Relaxed point defects in Gd4Pt2N (Fd-3m)

Each is one defect in a periodic cell, named by the atoms that it adds and removes. Nearby atoms may have rearranged, and its site needn't be the most stable one. Unless it was free, the lattice is the bulk crystal's, which may come from another functional.

One interstitial He atom (Gd16HeN4Pt8, net moment 120.9 μB), relaxed in r2SCAN with the lattice free:
29
Lattice="6.6727 -6.6727 0.0008 0.0008 -6.6727 6.6727 -6.6727 0.0008 -6.6727" pbc="T T T"
Gd -2.424 -4.997 -5.01
Gd -4.994 -2.425 -5.011
Pt 0.529 -6.145 -3.862
Gd -0.08 -3.239 -3.253
Gd -3.238 -0.081 -3.255
Pt -2.98 -2.981 -2.997
Gd -4.993 -4.997 -2.441
Gd 0.77 -8.333 -1.674
Gd -1.657 -5.906 -1.674
Gd 1.679 -4.997 -0.91
Pt 3.693 -7.011 -0.353
Pt -0.336 -2.983 -0.353
Gd -3.236 -3.239 -0.097
Gd -0.08 -0.082 -0.097
N 0.031 -6.644 0.014
N 3.326 -3.349 0.014
Pt 0.53 -10.52 0.513
Pt -3.845 -6.145 0.512
Gd -1.657 -8.333 0.753
Gd 1.679 -7.567 1.662
Gd -0.893 -4.997 1.662
He 1.676 -4.995 1.659
Gd 5.016 -8.334 2.571
Pt 2.828 -10.52 2.811
N 3.326 -6.644 3.309
N 0.031 -3.349 3.309
Pt -0.336 -7.011 3.676
Gd 5.016 -10.761 4.999
Gd 2.588 -8.334 4.999
